Relaxed structures: F-43m CuI(110) on R-3c Al2O3(0001)

4 cells of CuI(110) on 5 of Al2O3(0001), with [1-10] along [10-10]; the film is strained by −0.8% and −2.8% in the plane and +1.8% along its normal. The learned potential PET-MAD placed the film on the substrate, for up to three pairs of terminations. DFT then relaxed up to 6 Å on each side of the interface, with the rest of the substrate held and the rest of the film rigid, and the same atoms of each slab alone.

The interface (80 Al, 36 Cu, 36 I and 120 O atoms), relaxed in r2SCAN+rVV10:
272
Lattice="0 8.2256 0 -11.8726 -4.1128 0 0 0 50.4" pbc="T T F"
Al -7.123 -1.37 7.36
Al -9.498 2.742 7.36
Al -4.748 2.742 7.36
Al 0.001 2.742 7.36
Al -2.374 6.855 7.36
O -11.069 -2.845 7.552
O -8.802 -1.332 7.552
O -4.053 -1.332 7.552
O -10.998 0.062 7.552
O -6.249 0.062 7.552
O -1.5 0.062 7.552
O -8.694 1.268 7.552
O -3.945 1.268 7.552
O -11.176 2.781 7.552
O -6.427 2.781 7.552
O -1.678 2.781 7.552
O -8.623 4.175 7.552
O -3.874 4.175 7.552
O -6.32 5.381 7.552
O -1.571 5.381 7.552
Al -9.498 -2.743 8.435
Al -7.123 1.37 8.435
Al -2.374 1.37 8.435
Al -4.749 5.483 8.435
Al 0 5.483 8.435
Al -9.498 0 8.698
Al -4.749 0 8.698
Al 0 0 8.698
Al -7.123 4.112 8.698
Al -2.374 4.112 8.698
O -8.02 -2.742 9.7
O -10.239 -1.463 9.698
O -5.489 -1.463 9.698
O -7.861 0.089 9.699
O -3.112 0.089 9.699
O -10.395 1.371 9.7
O -5.646 1.371 9.7
O -0.896 1.371 9.7
O -7.864 2.649 9.698
O -3.115 2.649 9.698
O -10.235 4.202 9.699
O -5.486 4.202 9.699
O -0.737 4.202 9.699
O -3.271 5.484 9.7
O -0.74 6.762 9.698
Al -7.123 -1.372 10.574
Al -9.498 2.741 10.574
Al -4.749 2.741 10.574
Al 0 2.741 10.574
Al -2.374 6.854 10.574
Al -9.498 -2.742 11.031
Al -7.124 1.371 11.031
Al -2.375 1.371 11.031
Al -4.749 5.484 11.031
Al 0 5.484 11.031
O -11.145 -2.631 11.876
O -8.578 -1.371 11.876
O -11.145 -0.111 11.876
O -6.396 -0.111 11.876
O -1.647 -0.111 11.876
O -8.771 1.482 11.876
O -4.022 1.482 11.876
O -10.953 2.742 11.876
O -6.203 2.742 11.876
O -1.454 2.742 11.876
O -8.771 4.001 11.876
O -4.022 4.001 11.876
O -6.396 5.595 11.876
O -1.647 5.595 11.876
O -3.829 6.855 11.876
Al -9.498 0 12.714
Al -4.749 0 12.714
Al 0 0 12.714
Al -7.124 4.113 12.714
Al -2.374 4.113 12.714
Al -7.124 -1.371 13.197
Al -9.498 2.742 13.197
Al -4.749 2.742 13.197
Al 0 2.742 13.197
Al -2.374 6.855 13.197
O -10.225 -1.259 14.035
O -5.476 -1.259 14.035
O -8.044 0 14.035
O -3.295 0 14.035
O -10.225 1.26 14.035
O -5.476 1.26 14.035
O -0.727 1.259 14.035
O -7.851 2.853 14.035
O -3.102 2.853 14.035
O -10.418 4.113 14.035
O -5.669 4.113 14.035
O -0.92 4.113 14.035
O -7.851 5.372 14.035
O -3.102 5.372 14.035
O -0.727 6.966 14.035
Al -9.498 -2.742 14.873
Al -7.124 1.371 14.873
Al -2.374 1.371 14.873
Al -4.749 5.484 14.873
Al 0 5.484 14.873
Al -9.498 0 15.356
Al -4.749 0 15.356
Al 0 0 15.356
Al -7.124 4.113 15.356
Al -2.374 4.113 15.356
O -10.953 -2.742 16.194
O -8.771 -1.482 16.194
O -11.145 0.111 16.194
O -6.396 0.111 16.194
O -1.647 0.111 16.194
O -8.578 1.371 16.194
O -3.829 1.371 16.194
O -11.145 2.631 16.194
O -6.396 2.63 16.194
O -1.647 2.631 16.194
O -8.771 4.224 16.194
O -4.022 4.224 16.194
O -6.203 5.484 16.194
O -1.454 5.484 16.194
O -4.022 6.743 16.194
Al -7.124 -1.371 17.032
Al -9.498 2.742 17.032
Al -4.749 2.742 17.032
Al 0 2.742 17.032
Al -2.374 6.855 17.032
Al -9.498 -2.742 17.514
Al -7.124 1.371 17.514
Al -2.374 1.371 17.514
Al -4.749 5.484 17.514
Al 0 5.484 17.514
O -7.851 -2.631 18.352
O -10.418 -1.371 18.352
O -5.669 -1.371 18.352
O -7.851 -0.111 18.352
O -3.102 -0.111 18.352
O -10.225 1.482 18.352
O -5.476 1.482 18.352
O -0.727 1.482 18.352
O -8.044 2.742 18.352
O -3.295 2.742 18.352
O -10.225 4.001 18.352
O -5.476 4.001 18.352
O -0.727 4.001 18.352
O -3.102 5.595 18.352
O -0.92 6.855 18.352
Al -9.504 -0.001 19.208
Al -4.766 -0.031 19.206
Al 0 0.003 19.205
Al -7.146 4.138 19.18
Al -2.329 4.115 19.212
Al -4.745 2.746 19.552
Al -11.864 -1.377 19.688
Al -7.139 -1.374 19.69
Al -9.511 2.738 19.673
Al -2.363 6.863 19.689
O -11.117 -2.846 20.53
O -8.775 -1.283 20.537
O -4.03 -1.254 20.523
O -10.966 0.011 20.534
O -6.209 0.007 20.511
O -1.475 0.026 20.517
O -8.755 1.26 20.497
O -11.144 2.832 20.513
O -1.645 2.844 20.513
O -8.57 4.113 20.495
O -6.373 5.367 20.516
O -1.667 5.364 20.518
O -4.057 1.377 20.637
O -6.286 2.804 20.596
O -3.946 4.049 20.63
Al -7.164 1.325 21.479
Al -11.856 1.377 21.545
Al -9.508 -2.737 21.562
Al -2.319 1.367 21.595
Al -4.758 5.529 21.574
Al -9.514 -0.002 21.82
Al -4.755 -0.045 21.849
Al -11.851 4.101 21.798
Al -7.159 4.135 21.761
Al -2.337 4.126 21.847
Al -4.702 2.717 22.113
O -7.84 2.684 22.576
O -0.719 6.807 22.618
O -10.207 -1.407 22.718
O -5.515 -1.427 22.686
O -7.911 0.088 22.658
O -3.171 0.07 22.679
O -10.341 1.336 22.699
O -5.626 1.323 22.696
O -0.827 1.306 22.688
O -3.065 2.701 22.653
O -10.28 4.186 22.682
O -5.556 4.161 22.697
O -0.763 4.21 22.677
O -7.989 5.418 22.674
O -3.243 5.455 22.677
Al -9.471 2.747 23.1
Al 0.001 2.742 23.091
Al -2.355 6.856 23.113
Al -7.175 -1.385 23.167
Cu -6.578 1.33 24.429
Cu -6.137 3.903 24.5
I -1.598 2.847 25.593
I -8.05 2.967 25.722
I -1.375 6.976 25.707
I -7.076 -1.068 25.794
Cu -1.257 4.824 27.211
Cu -1.358 0.892 27.282
Cu -8.85 -1.217 27.693
I -4.519 4.903 27.71
I -10.532 -3.2 27.758
I -10.503 0.781 27.765
I -4.459 0.856 27.788
Cu -2.91 6.966 27.782
Cu -2.879 2.911 27.918
Cu -9.152 2.914 28.135
I -7.529 -1.236 29.942
Cu -5.925 0.791 29.882
Cu -0.079 0.823 29.856
Cu -5.912 4.966 29.862
Cu -0.054 4.954 29.858
I -7.477 2.883 30.017
I -1.597 6.991 30.022
I -1.556 2.898 30.093
I -10.539 -3.283 32.114
Cu -8.991 -1.227 32.114
I -10.539 0.83 32.114
I -4.602 0.83 32.114
Cu -8.991 2.886 32.114
Cu -3.055 2.886 32.114
I -4.602 4.943 32.114
Cu -3.055 6.999 32.114
I -7.57 -1.226 34.267
Cu -6.023 0.83 34.267
Cu -0.087 0.83 34.267
I -7.57 2.886 34.267
I -1.634 2.886 34.267
Cu -6.023 4.942 34.267
Cu -0.087 4.942 34.267
I -1.634 6.999 34.267
I -10.539 -3.283 36.42
Cu -8.991 -1.227 36.42
I -10.539 0.83 36.42
I -4.602 0.83 36.42
Cu -8.991 2.886 36.42
Cu -3.055 2.886 36.42
I -4.602 4.943 36.42
Cu -3.055 6.999 36.42
I -7.501 -1.219 38.518
I -7.501 2.893 38.518
I -1.565 2.893 38.518
I -1.565 7.006 38.518
Cu -5.955 0.836 38.674
Cu -0.018 0.836 38.674
Cu -5.955 4.948 38.674
Cu -0.018 4.948 38.674
I -10.354 -3.272 40.688
I -10.354 0.84 40.688
I -4.418 0.841 40.688
I -4.418 4.953 40.688
Cu -8.637 -1.219 40.831
Cu -8.637 2.894 40.831
Cu -2.701 2.894 40.831
Cu -2.701 7.007 40.831
Cu -6.779 0.846 41.723
Cu -0.842 0.846 41.723
Cu -6.779 4.959 41.723
Cu -0.842 4.959 41.723
I -7.468 -1.211 43.066
I -7.468 2.902 43.066
I -1.531 2.902 43.066
I -1.531 7.015 43.066

The strained slab of F-43m CuI(110) alone (36 Cu and 36 I atoms), relaxed in r2SCAN+rVV10:
72
Lattice="0 8.2256 0 -11.8726 -4.1128 0 0 0 30.72" pbc="T T F"
I -7.493 -1.165 6.63
I -7.484 2.857 6.644
I -1.581 2.854 6.554
I -1.578 7.025 6.556
Cu -6.578 4.967 7.656
Cu -0.837 0.829 7.92
Cu -0.959 4.939 7.85
Cu -6.941 0.839 8.18
Cu -8.74 -1.132 8.839
Cu -8.75 2.76 8.842
Cu -2.731 2.877 8.811
Cu -2.731 6.989 8.811
I -10.355 -3.292 8.926
I -10.497 0.817 8.941
I -4.432 0.823 8.911
I -4.428 4.938 8.975
Cu -5.997 0.826 10.912
Cu -0.022 0.828 10.951
Cu -5.974 4.937 11.009
Cu -0.075 4.94 11.036
I -7.531 -1.235 11.112
I -7.533 2.885 11.112
I -1.591 2.87 11.118
I -1.59 7.01 11.118
I -10.558 -3.287 13.223
Cu -9.011 -1.231 13.224
I -10.558 0.825 13.223
I -4.621 0.825 13.223
Cu -9.011 2.882 13.224
Cu -3.074 2.882 13.224
I -4.621 4.938 13.223
Cu -3.074 6.994 13.224
I -7.59 -1.231 15.377
Cu -6.042 0.825 15.377
Cu -0.106 0.825 15.377
I -7.59 2.882 15.377
I -1.653 2.882 15.377
Cu -6.042 4.938 15.377
Cu -0.106 4.938 15.377
I -1.653 6.995 15.377
I -10.558 -3.287 17.53
Cu -9.011 -1.231 17.53
I -10.558 0.825 17.53
I -4.621 0.825 17.53
Cu -9.011 2.882 17.53
Cu -3.074 2.882 17.53
I -4.621 4.938 17.53
Cu -3.074 6.994 17.53
I -7.52 -1.224 19.628
I -7.52 2.889 19.628
I -1.584 2.889 19.628
I -1.584 7.002 19.628
Cu -5.974 0.831 19.784
Cu -0.038 0.831 19.784
Cu -5.974 4.944 19.784
Cu -0.038 4.944 19.784
I -10.374 -3.277 21.798
I -10.374 0.836 21.798
I -4.437 0.836 21.798
I -4.437 4.949 21.798
Cu -8.656 -1.223 21.941
Cu -8.656 2.89 21.941
Cu -2.72 2.89 21.941
Cu -2.72 7.002 21.941
Cu -6.798 0.841 22.833
Cu -0.862 0.841 22.833
Cu -6.798 4.954 22.833
Cu -0.862 4.954 22.833
I -7.487 -1.215 24.176
I -7.487 2.898 24.176
I -1.551 2.897 24.176
I -1.551 7.01 24.176
